Relaxed structures: Al3Lu on amorphous Al2O3

The learned potential PET-MAD made the oxide and the electrode by melting and quenching. DFT then relaxed the atoms toward forces of 0.1 eV/Å.

A periodic stack of oxide and electrode (Al104Lu15O87), relaxed in r2SCAN:
206
Lattice="10.5 0 0 0 10.5 0 0 0 27.8239" pbc="T T T"
O 8.705 2.399 0.266
O 0.676 6.715 0.287
Al 1.424 3.009 0.427
O 8.901 5.779 0.422
O 8.65 8.295 0.425
O 4.243 10.191 0.439
O 6.267 6.564 0.505
Al 8.278 10.101 0.543
O 3.227 2.543 0.678
Al 4.534 1.321 0.784
O 0.063 4.006 1.033
O 1.63 9.425 1.075
Al 4.978 5.605 1.259
Al 7.242 7.728 1.349
O 0.886 1.487 1.387
O 3.35 6.25 1.529
Al 10.286 5.638 1.64
O 6.773 9.368 1.558
Al 8.865 2.308 2.037
O 8.379 0.594 2.053
O 5.59 1.421 2.195
O 7.567 3.416 2.623
Al 6.745 0.086 2.845
O 5.538 4.878 2.752
O 0.929 6.324 2.848
Al 1.859 9.508 2.787
O 7.183 6.98 2.956
Al 2.626 6.456 3.123
Al 0.888 1.343 3.153
Al 7.456 5.133 3.214
O 9.207 5.501 3.16
O 10.054 2.521 3.343
O 2.591 0.522 3.354
Al 6.138 2.622 3.386
O 0.276 10.117 3.429
O 2.628 8.173 3.704
O 6.026 9.405 4.13
O 7.048 1.301 4.234
O 3.06 5.149 4.191
Al 10.357 6.259 4.279
Al 6.471 7.706 4.369
Al 4.875 4.931 4.54
O 4.974 3.145 4.628
O 5.101 6.719 4.809
O 1.343 2.046 4.92
O 7.008 4.887 4.935
Al 10.467 3.167 4.958
Al 2.566 0.821 5.126
O 10.344 7.802 5.055
Al 10.463 9.528 5.052
O 0.507 4.864 5.199
Al 2.588 8.392 5.52
O 4.248 0.874 5.624
O 1.647 9.857 5.715
Al 5.313 9.985 5.679
Al 7.818 1.338 5.831
O 8.985 2.822 5.835
O 7.487 7.8 5.826
Al 2.258 5.055 5.89
O 9.127 10.368 5.872
O 2.541 6.823 6.236
O 4.218 8.703 6.186
Al 4.93 2.439 6.326
Al 7.72 4.02 6.292
O 4.217 4.967 6.418
Al 4.419 6.859 6.495
O 6.691 2.608 6.63
O 6.738 10.455 6.614
Al 8.021 9.269 6.714
Al 7.42 6.849 7.374
O 8.211 5.274 7.471
O 5.709 6.863 7.717
Al 3.84 4.422 8.163
O 8.203 8.289 8.162
Al 1.434 3.533 8.265
Al 3.773 1.892 8.74
Al 1.925 0.17 9.071
Al 10.153 1.763 9.336
Lu 9.461 4.731 9.288
Al 5.801 3.42 9.511
Al 1.999 5.835 9.714
Lu 5.024 6.537 9.748
Al 8.286 8.556 9.996
Al 2.613 8.386 10.44
Al 1.823 2.298 10.808
Al 7.91 2.622 10.836
Al 5.399 9.165 11.028
Al 10.227 7.078 11.085
Al 3.536 4.249 11.309
Lu 0.21 10.022 11.339
Lu 4.947 1.596 11.724
Al 7.681 0.118 11.777
Al 7.118 7.134 11.838
Al 6.17 4.583 11.859
Al 8.871 4.792 12.265
Al 1.149 5.061 12.439
Al 10.072 2.201 12.54
Lu 4.171 6.814 12.794
Al 3.231 9.931 12.814
Al 1.419 7.795 13.068
Lu 2.244 2.479 13.816
Lu 7.484 2.674 13.95
Al 4.697 3.988 14.06
Lu 6.119 9.212 14.062
Al 0.859 10.298 14.137
Lu 9.219 7.201 14.217
Al 8.758 10.317 14.167
Al 6.63 5.806 14.364
Al 10.201 4.234 14.663
Al 4.838 1.283 14.975
Al 3.415 8.455 15.056
Lu 2.324 5.627 15.187
Al 10.046 1.695 15.569
Al 0.821 8.309 15.84
Al 7.37 1.105 16.375
Al 5.025 6.732 16.444
Al 3.613 3.086 16.509
Lu 2.385 0.275 16.577
Al 6.153 3.893 16.646
Al 7.758 8.781 16.575
Al 7.82 6.055 16.82
Al 5.163 9.597 16.94
Al 1.039 3.357 17.044
Al 0.06 5.876 16.986
Al 2.7 7.839 17.622
Al 10.448 0.932 18.168
Lu 8.515 3.484 18.448
Lu 10.122 8.382 18.531
Al 7.949 0.021 18.714
Lu 5.409 1.712 18.712
Lu 3.17 5.088 18.672
Al 2.483 1.757 19.044
Al 3.691 9.743 19.184
Al 0.552 3.077 19.761
O 4.782 4.999 20.262
O 7.877 4.349 20.486
O 2.227 5.858 20.524
O 9.931 7.528 20.526
O 5.716 2.017 20.765
Al 6.432 5.271 20.888
O 6.903 6.95 21.109
Al 6.693 0.389 21.245
Al 0.823 6.656 21.249
Al 9.378 4.02 21.496
Al 3.587 5.338 21.531
Al 8.485 7.824 21.522
O 7.511 9.291 21.614
Al 5.959 8.321 21.983
O 0.101 5.253 22.144
O 5.179 9.94 22.153
Al 5.968 2.785 22.302
O 4.202 6.76 22.406
O 5.968 4.6 22.61
O 1.397 7.664 22.591
O 7.18 1.473 22.668
O 2.842 4.291 22.801
O 8.94 3.428 23.049
O 9.029 7.446 23.178
O 4.673 2.134 23.342
Al 4.385 0.286 23.434
Al 1.145 4.71 23.489
Al 2.832 7.098 23.614
O 6.344 7.65 23.558
O 2.693 0.758 23.834
Al 2.932 2.698 23.847
Al 5.599 6.039 23.813
Al 8.229 2.151 23.925
Al 0.102 7.516 24.086
O 1.215 3.102 24.194
O 1.376 6.192 24.46
O 3.22 8.657 24.49
Al 7.854 7.521 24.616
O 0.355 9.292 24.598
O 9.518 1.302 24.846
O 4.132 6.272 24.812
Al 1.998 9.936 24.806
O 5.222 0.273 25.01
O 7.935 9.333 25.078
O 6.984 2.384 25.2
O 6.847 6.013 25.232
Al 5.249 2.032 25.31
O 3.763 3.016 25.418
Al 0.109 2.634 25.482
Al 9.484 10.117 25.465
O 9.457 7.264 25.612
Al 4.233 7.749 25.735
Al 6.442 9.854 25.934
O 9.782 4.024 25.98
O 5.695 8.37 26.293
O 2.052 10.159 26.533
O 1.009 1.989 26.824
Al 6.435 5.497 26.865
O 7.222 0.405 27.126
Al 7.202 2.278 27.069
Al 3.76 3.556 27.103
O 3.112 7.608 27.089
O 5.341 2.187 27.183
O 7.295 4.071 27.212
O 9.807 10.271 27.22
Al 9.642 7.136 27.342
O 2.237 4.494 27.371
O 4.808 4.915 27.442
Al 9.086 4.107 27.549
Al 0.875 0.397 27.765
Al 2.309 6.188 27.812
Al 2.946 9.251 27.76

A periodic stack of oxide and electrode (Al104Lu15O87), relaxed in r2SCAN:
206
Lattice="10.5 0 0 0 10.5 0 0 0 27.7444" pbc="T T T"
O 9.968 0.637 0.063
O 7.201 2.309 0.272
O 6.841 7.36 0.314
O 2.452 1.428 0.509
O 2.238 9.551 0.514
Al 2.173 7.679 0.622
Al 8.295 0.994 0.809
O 4.071 7.739 0.831
Al 0.412 9.732 0.891
Al 6.9 4.083 1.046
O 5.116 3.444 1.054
O 0.242 2.928 1.226
Al 1.371 4.42 1.297
O 2.214 6.098 1.456
O 0.587 8.062 1.63
O 10.315 5.207 1.892
Al 2.598 0.386 1.99
Al 7.136 7.151 2.062
O 6.479 5.535 2.176
Al 9.609 3.648 2.352
O 0.863 0.217 2.489
O 8.615 0.659 2.454
Al 4.089 3.255 2.475
O 7.877 3.636 2.45
Al 4.403 8.159 2.495
Al 10.404 6.789 2.639
O 2.543 4.068 2.718
O 6.126 8.454 2.817
O 8.688 7.281 2.93
O 3.753 1.559 2.953
Al 2.599 5.803 3.134
O 3.403 9.475 3.154
Al 10.007 0.947 3.433
O 4.01 6.749 3.523
O 10.018 2.724 3.804
Al 6.804 4.558 3.766
O 4.99 3.919 3.869
O 1.132 6.346 3.939
Al 4.43 1.126 4.519
O 8.99 5.226 4.535
Al 6.349 9.225 4.451
O 6.088 0.461 4.584
O 6.649 6.192 4.723
Al 8.37 6.877 4.745
O 7.383 3.248 5
Al 3.224 9.131 5.01
O 9.783 0.32 5.1
Al 9.121 3.611 5.078
Al 4.973 6.67 5.085
O 4.917 8.473 5.236
O 7.785 8.65 5.197
O 3.235 0.324 5.543
Al 4.133 3.856 5.582
O 9.886 7.563 5.565
Al 6.7 1.812 5.71
Al 0.99 6.804 5.686
O 2.119 8.106 5.741
O 4.965 2.283 5.828
Al 9.355 9.227 5.824
O 4.193 5.488 6.017
O 2.564 3.144 6.108
O 9.909 3.011 6.486
Al 9.745 1.187 6.816
O 0.994 5.431 6.834
Al 2.873 1.492 6.928
O 7.765 1.294 6.99
Al 1.026 3.62 7.056
O 1.08 1.464 7.319
O 9.715 9.905 7.39
Al 1.184 5.918 8.725
Al 2.232 8.292 8.714
Al 7.086 1.247 8.807
Al 0.032 9.727 9
Al 1.261 1.68 9.214
Al 3.9 1.908 9.345
Al 4.676 8.309 9.66
Al 7.728 3.638 9.866
Al 10.463 3.835 10.05
Al 8.88 6.139 10.112
Al 9.312 1.251 10.244
Lu 7.729 9.037 10.187
Al 2.834 4.198 10.399
Al 5.274 0.175 10.724
Al 6.042 6.079 10.933
Al 0.16 7.903 10.856
Al 2.782 7.006 10.989
Lu 2.317 10.313 11.174
Lu 5.51 3.068 11.773
Al 8.15 4.629 12.229
Lu 0.651 5.459 12.533
Al 9.961 10.015 12.469
Al 7.153 0.249 12.711
Lu 4.84 8.346 12.767
Lu 9.739 2.341 12.891
Al 2.51 2.813 12.905
Al 3.696 5.391 13.023
Lu 8.302 7.546 13.198
Al 1.614 8.379 13.247
Al 4.306 0.783 13.523
Al 6.213 5.358 13.833
Al 7.088 2.553 14.344
Al 9.025 4.827 14.69
Lu 1.431 0.774 14.751
Al 8.942 0.097 14.958
Al 2.199 6.542 15.046
Al 1.087 3.841 15.082
Al 6.368 9.526 15.065
Lu 4.296 3.331 15.396
Al 3.473 9.267 15.379
Al 0.214 8.55 15.556
Lu 5.075 6.941 16.005
Al 8.108 7.778 16.128
Al 7.116 5.053 16.675
Al 6.147 1.49 16.76
Lu 9.012 2.677 16.866
Al 2.878 5.238 17.167
Lu 10.322 5.88 17.174
Al 3.443 0.874 17.308
Al 0.16 0.322 17.431
Al 1.58 2.765 17.427
Al 5.266 9.452 17.63
Al 7.902 10.327 17.65
Al 9.788 8.475 18.205
Lu 2.208 8.658 18.286
Lu 7.138 7.469 18.845
Lu 5.115 3.685 18.922
Al 4.235 6.612 18.9
Al 8.056 4.683 19.196
Al 0.056 3.818 19.367
Al 1.831 5.817 19.453
Al 3.476 0.262 20.234
O 2.162 9.542 20.355
O 4.812 1.619 20.463
O 7.636 0.568 20.768
O 7.678 8.217 20.789
O 10.38 3.036 21.015
O 10.053 0.425 21.084
Al 8.96 1.86 21.062
O 4.862 4.035 21.089
Al 8.704 9.621 21.2
O 2.464 1.506 21.287
O 4.794 9.759 21.263
Al 5.992 0.605 21.36
Al 0.886 9.868 21.495
Al 3.855 2.668 21.635
Al 7.586 6.602 21.6
O 10.254 8.508 21.726
O 5.689 6.811 21.861
Al 1.281 2.652 21.962
O 2.484 3.913 22.228
Al 5.564 5.098 22.237
O 7.317 4.875 22.32
Al 4.819 8.309 22.272
O 8.546 2.205 22.863
O 6.229 1.073 23.029
O 8.427 9.713 23.049
O 8.217 7.123 23.235
O 3.367 8.294 23.349
Al 9.535 8.291 23.305
O 1.201 10.151 23.325
O 4.139 2.497 23.42
Al 8.292 3.89 23.395
O 0.83 2.354 23.668
Al 3.348 4.034 23.756
O 5.74 8.715 23.767
Al 7.892 0.733 23.863
O 4.839 4.987 23.871
Al 1.872 8.73 24.143
O 9.72 4.576 24.173
O 0.362 7.835 24.442
Al 7.067 7.794 24.42
Al 0.59 0.841 24.539
Al 5.27 1.598 24.5
Al 0.592 3.72 24.77
Al 4.293 9.136 24.827
O 7.425 3.951 24.948
O 9.434 0.433 25.03
O 2.182 4.551 24.965
O 4.164 0.38 25.142
O 6.765 0.742 25.34
Al 5.804 4.734 25.439
O 6.579 6.437 25.498
O 8.178 8.393 25.683
O 2.643 9.111 25.665
O 5.174 3.016 25.881
O 1.519 1.145 26.004
Al 8.856 4.374 26.026
Al 0.206 7.343 26.159
O 10.258 3.233 26.274
O 5.287 8.7 26.29
O 9.478 6.113 26.383
Al 9.056 9.889 26.454
Al 2.706 5.248 26.567
O 4.445 5.692 26.6
Al 7.853 6.732 26.743
Al 6.14 10.229 26.672
Al 2.947 0.243 26.76
O 1.768 6.781 26.793
O 10.339 8.809 27.061
O 7.606 4.878 27.346
Al 5.18 7.222 27.263
Al 0.905 2.18 27.466
Al 5.46 2.279 27.487
O 2.041 3.956 27.503
O 4.872 0.62 27.558
O 7.651 10.139 27.586

A periodic stack of oxide and electrode (Al104Lu15O87), relaxed in r2SCAN:
206
Lattice="10.5 0 0 0 10.5 0 0 0 28.2032" pbc="T T T"
O 8.315 8.342 0.184
O 0.605 0.627 0.437
O 5.713 7.385 0.545
O 6.054 10.495 0.458
O 8.251 1.837 0.625
Al 6.46 5.843 0.794
Al 6.639 8.833 0.807
Al 9.431 7.167 0.932
Al 9.788 1.385 1.309
Al 3.422 5.977 1.342
Al 2.099 1.358 1.446
O 4.969 4.96 1.454
Al 1.995 8.701 1.59
O 8.002 6.309 1.761
Al 7.103 0.835 1.894
O 0.473 7.655 1.854
O 3.106 2.704 2.122
O 5.997 2.124 2.309
O 3.245 7.574 2.31
Al 4.792 3.33 2.39
O 2.175 5.165 2.405
O 6.984 9.486 2.437
O 2.317 10.294 2.383
O 0.591 2.027 2.485
O 8.887 0.75 2.717
Al 1.071 6.382 3.064
O 10.056 5.586 3.419
Al 8.305 5.913 3.413
Al 2.425 3.559 3.563
Al 10.15 1.216 3.831
O 4.165 4.088 3.921
Al 2.387 0.167 4.137
O 8.005 4.287 4.09
Al 6.977 8.927 4.104
Al 3.66 7.703 4.163
O 8.105 7.417 4.327
O 1.767 7.239 4.435
O 5.512 7.93 4.407
O 2.729 1.849 4.549
O 0.642 10.451 4.644
Al 9.905 4.278 4.652
O 3.397 9.392 4.801
O 1.254 4.256 4.854
O 9.916 2.474 4.999
O 7.226 10.377 5.048
Al 4.459 4.734 5.518
O 3.926 6.45 5.528
O 5.527 2.345 5.709
Al 7.494 4.17 5.836
O 6.103 5.274 5.941
Al 3.83 2.053 5.994
O 9.022 5.29 6.046
Al 5.592 7.11 6.042
Al 8.65 7.076 6.029
Al 6.784 1.193 6.116
Al 1.317 7.259 6.146
O 10.14 7.997 6.131
Al 0.32 9.653 6.225
O 3.347 3.733 6.513
O 7.976 2.568 6.581
Al 1.646 4.227 6.63
Al 3.494 9.508 6.639
O 7.179 7.784 6.713
Al 9.721 2.116 6.761
O 1.842 8.847 6.797
O 3.502 0.666 6.923
O 10.127 0.416 7.209
O 1.454 5.896 7.218
O 4.806 8.409 7.234
O 0.494 3.151 7.437
O 6.611 0.309 7.648
Al 6.498 9.023 7.883
Al 0.086 0.024 9.11
Al 1.241 6.271 9.166
Al 6.566 1.032 9.386
Al 6.502 5.361 9.477
Lu 4.421 7.382 9.518
Al 9.165 5.518 9.613
Lu 0.397 3.086 9.665
Al 9.844 8.13 10.223
Al 7.21 8.808 10.306
Al 2.205 0.848 10.447
Al 4.569 10.208 10.408
Al 8.816 0.845 10.685
Al 7.735 3.345 10.723
Al 2.803 4.943 10.751
Al 2.054 8.616 10.792
Lu 4.625 2.606 11.1
Al 0.23 5.088 11.782
Al 5.199 5.643 11.779
Lu 8.078 6.48 12.214
Al 5.728 8.494 12.429
Al 6.534 0.736 12.458
Al 1.677 2.74 12.465
Al 0.402 7.651 12.723
Al 8.752 9.546 12.773
Al 0.944 10.424 12.805
Al 3.771 10.385 13.012
Lu 9.328 2.284 13.295
Al 6.577 3.825 13.335
Al 3.583 4.253 13.405
Lu 3.24 7.367 13.553
Al 4.869 1.851 14.266
Al 5.941 6.445 14.361
Lu 0.876 5.174 14.623
Al 9.09 7.619 14.769
Lu 6.673 9.588 15.079
Al 1.188 8.465 15.251
Lu 2.212 1.128 15.394
Al 9.7 10.389 15.353
Al 7.267 2.221 15.535
Lu 8.137 5.018 15.771
Lu 4.79 4.139 16.02
Al 10.097 2.718 16.072
Al 3.799 9.051 16.451
Al 2.865 6.547 16.652
Al 5.335 1.051 17.129
Al 10.434 6.578 17.101
Al 6.037 6.79 17.087
Al 8.488 8.515 17.237
Al 1.904 4.134 17.27
Al 0.591 9.507 17.726
Lu 8.467 0.951 18.077
Al 6.86 3.506 18.152
Al 0.963 1.767 18.269
Al 9.844 4.058 18.403
Al 6.216 9.243 18.438
Al 3.621 2.544 18.469
Al 4.257 5.091 18.678
Al 4.072 7.647 18.849
Lu 3.042 10.259 19.19
Lu 8.213 6.375 19.379
Lu 1.309 6.496 19.714
O 8.784 0.962 20.151
O 9.865 6.707 20.766
Al 8.129 9.884 20.78
Al 7.683 2.084 20.954
O 6.975 6.003 21.223
O 9.879 9.424 21.223
O 2.375 10.151 21.385
O 6.467 3.347 21.576
O 2.525 6.31 21.553
Al 3.117 8.17 21.564
O 7.015 0.506 21.734
O 4.451 1.194 21.671
O 0.894 1.681 21.83
O 4.976 8.645 21.765
Al 0.654 10.403 21.8
O 8.871 3.205 21.927
Al 2.705 1.494 22.031
Al 7.681 4.58 22.029
Al 6.337 7.475 22.004
Al 9.537 7.884 22.009
O 7.821 8.412 22.03
Al 4.904 2.853 22.11
O 3.178 3.363 22.074
Al 5.463 10.346 22.238
Al 2.489 4.915 22.605
Al 10.459 2.933 22.65
O 0.701 4.583 22.925
O 2.824 8.046 23.412
O 8.29 5.416 23.538
O 10.406 7.372 23.518
O 0.593 9.958 23.519
O 5.839 7.052 23.694
O 2.744 1.209 23.83
O 5.166 2.712 23.856
Al 10.084 5.665 23.886
O 5.199 10.342 23.963
O 3.572 5.309 24.053
Al 4.07 7.051 24.249
O 0.061 2.294 24.296
Al 1.261 8.417 24.382
Al 1.238 0.712 24.622
Al 4.311 1.335 24.717
Al 7.031 6.141 24.724
Al 4.65 4.05 24.925
O 5.975 4.999 25.416
O 10.323 5.039 25.519
Al 5.373 9.443 25.503
O 1.847 9.659 25.613
O 1.591 7.07 25.75
O 3.659 2.856 25.765
O 4.24 8 25.777
Al 0.03 3.121 25.891
O 8.216 6.707 25.945
O 6.94 9.086 26.019
O 4.59 0.353 26.232
O 1.096 1.463 26.301
O 9.933 9.332 26.509
Al 8.433 8.484 26.577
O 8.953 3.368 26.668
Al 8.864 5.235 26.837
Al 2.763 7.905 26.822
Al 2.464 2.483 26.938
Al 1.157 5.704 26.911
O 1.377 3.88 27.005
Al 0.872 10.123 27.115
O 5.931 2.507 27.402
Al 7.52 3.009 27.705
Al 5.01 1.113 27.764
O 10.11 6.058 27.893
O 2.67 6.34 27.925
O 7.451 4.814 27.953
O 2.082 8.996 28.063
O 3.208 1.471 28.179

A periodic stack of oxide and electrode (Al104Lu15O87), relaxed in r2SCAN:
206
Lattice="10.5 0 0 0 10.5 0 0 0 27.5756" pbc="T T T"
O 8.128 3.139 0.121
O 9.136 5.754 0.089
O 8.422 0.414 0.313
Al 5.073 5.18 0.405
O 5.477 3.392 0.613
Al 7.842 6.997 0.626
O 6.066 6.556 0.716
O 3.34 5.318 0.883
O 4.639 0.786 1.082
O 3.904 8.5 1.052
Al 2.311 7.564 1.239
O 0.869 6.328 1.324
Al 3.041 10.165 1.307
Al 0.869 2.092 1.381
Al 7.03 3.201 1.55
O 7.28 8.586 1.5
O 1.708 3.511 1.84
Al 5.537 8.076 1.824
Al 8.631 0.669 2.008
O 2.214 1.104 2.026
O 1.641 9.082 2.017
O 8.567 6.67 2.286
O 7.078 1.55 2.35
O 9.937 1.847 2.394
Al 2.272 5.097 2.453
O 6.905 4.48 2.649
O 9.407 9.75 2.637
Al 5.476 0.799 2.651
Al 10.226 6.253 2.732
O 2.817 6.805 2.86
Al 8.387 8.351 2.939
O 5.422 9.591 2.954
Al 2.814 2.5 3.114
O 5.704 7.151 3.416
O 3.442 4.162 3.482
Al 0.578 9.178 3.481
O 4.376 1.708 3.684
O 0.726 5.171 3.688
O 10.069 7.692 3.83
Al 6.655 5.689 3.873
Al 10.424 1.598 4.088
O 1.509 2.317 4.345
Al 3.214 7.292 4.471
Al 5.91 8.924 4.547
O 7.676 8.46 4.592
O 0.39 10.485 4.627
O 8.894 1.453 4.919
O 1.869 8.47 4.916
Al 3.995 4.497 5.135
O 8.02 5.778 5.1
O 5.987 0.2 5.249
O 5.656 4.997 5.222
O 4.348 8.436 5.308
Al 1.079 5.192 5.439
O 2.815 5.831 5.448
Al 4.744 1.635 5.497
Al 8.965 7.315 5.465
Al 7.382 1.216 5.795
O 6.345 2.615 5.934
O 3.623 3.018 5.991
Al 9.799 0.112 6.146
O 3.205 0.647 6.052
Al 1.993 2.157 6.082
O 0.071 6.45 6.129
Al 3.079 9.423 6.079
Al 7.091 4.386 6.301
O 9.824 8.796 6.355
O 1.018 3.77 6.453
Al 0.864 7.972 6.46
O 0.409 1.415 6.82
O 8.205 0.225 6.978
O 8.588 3.69 7.139
O 2.262 8.521 7.365
Al 10.224 3.017 7.484
Al 6.656 6.524 8.342
Lu 7.461 9.504 8.55
Lu 8.167 4.135 9.331
Al 2.282 4.869 9.341
Al 6.309 1.737 9.398
Lu 2.671 7.788 9.358
Al 4.571 10.163 9.676
Al 10.265 8.919 9.783
Al 0.128 6.166 9.94
Al 0.26 3.183 10.12
Al 8.952 1.148 10.217
Lu 4.954 4.472 10.295
Al 5.64 7.707 10.51
Al 8.285 7.122 10.563
Lu 1.621 0.384 10.892
Al 6.706 10.24 11.418
Al 4.548 1.563 11.589
Al 2.41 3.255 11.643
Al 7.075 2.607 11.834
Al 2.718 5.921 11.937
Al 0.963 7.963 12.048
Al 9.359 9.771 12.175
Al 7.128 5.316 12.262
Lu 3.884 9.167 12.514
Lu 10.174 2.103 12.872
Lu 10.003 5.311 12.874
Al 5.055 6.635 13.025
Al 7.249 8.218 13.181
Al 2.913 1.456 13.704
Lu 4.727 3.926 13.797
Al 1.187 9.959 13.771
Al 7.687 3.324 14.236
Al 1.741 3.941 14.186
Lu 6.058 0.72 14.3
Al 9.744 7.904 14.271
Lu 2.369 7.043 14.749
Al 9.311 0.073 14.79
Al 5.157 8.133 15.272
Lu 7.484 6.059 15.38
Al 9.895 3.542 15.491
Al 3.353 9.924 15.496
Al 7.638 8.982 16.005
Al 3.965 2.107 16.243
Al 10.481 6.121 16.178
Lu 1.159 1.156 16.407
Al 6.209 3.543 16.454
Al 4.625 5.671 16.596
Al 2.179 4.4 16.814
Al 10.26 8.916 17.035
Lu 8.14 1.33 17.142
Al 5.483 10.214 17.155
Lu 3.165 8.069 17.84
Al 6.265 7.394 17.915
Al 10.371 3.284 18.023
Al 8.927 6.792 18.158
Al 5.45 2.058 18.551
Al 3.168 0.511 18.694
Al 10.399 0.484 18.825
Al 8.291 9.054 19.312
Al 5.339 9.269 19.604
O 9.713 6.129 19.712
Al 7.116 0.837 19.994
Al 9.294 4.416 20.086
O 2.889 0.645 20.574
O 0.09 0.586 20.66
Al 10.365 7.163 21.012
O 8.979 8.454 21.037
Al 1.512 10.128 21.081
Al 4.029 1.9 21.188
O 7.908 4.589 21.211
O 1.305 8.354 21.159
O 7.92 1.913 21.307
O 10.366 3.417 21.309
Al 9.667 1.799 21.525
O 1.428 5.944 21.452
O 5.288 3.211 21.594
O 2.799 3.325 21.791
Al 1.292 4.246 21.935
O 6.582 7.264 21.875
Al 6.977 3.332 22.159
Al 2.421 7.237 22.211
O 9.631 6.23 22.411
O 3.836 8.447 22.449
Al 7.792 8.542 22.376
Al 4.156 4.251 22.467
O 3.89 5.98 22.472
Al 7.801 5.951 22.452
Al 5.11 7.225 22.846
O 1.779 10.421 22.845
O 4.307 1.034 22.95
O 7.3 10.009 23.051
O 9.696 1.188 23.221
Al 3.482 9.997 23.213
O 6.701 4.826 23.315
O 6.855 2.209 23.704
O 0.928 4.545 23.665
Al 7.991 0.848 23.837
Al 0.173 6.201 23.844
O 8.1 7.447 23.787
O 1.503 7.45 23.895
Al 0.684 0.657 24.002
O 4.546 3.711 24.124
Al 5.151 2.036 24.167
O 5.566 6.888 24.545
O 1.349 2.065 24.884
Al 5.609 5.057 24.862
O 3.444 9.358 24.882
Al 0.576 3.68 25.149
Al 7.266 7.122 25.264
O 9.979 5.977 25.405
Al 1.82 8.557 25.363
O 0.896 10.11 25.396
O 8.306 0.567 25.551
O 9.435 3.233 25.631
O 4.884 1.339 25.796
O 7.132 5.364 25.861
Al 4.405 10.085 26.194
O 4.463 4.939 26.307
Al 1.718 1.137 26.402
Al 8.569 4.55 26.505
O 1.279 4.651 26.502
O 5.945 9.494 26.519
O 8.035 8.001 26.619
Al 9.005 1.771 26.779
Al 7.624 9.774 26.766
O 1.593 7.571 26.852
Al 2.895 4.353 27.01
Al 0.337 6.183 27.029
O 2.917 2.58 27.052
O 2.851 10.437 27.099
O 0.296 1.63 27.366
Al 4.556 2.056 27.435
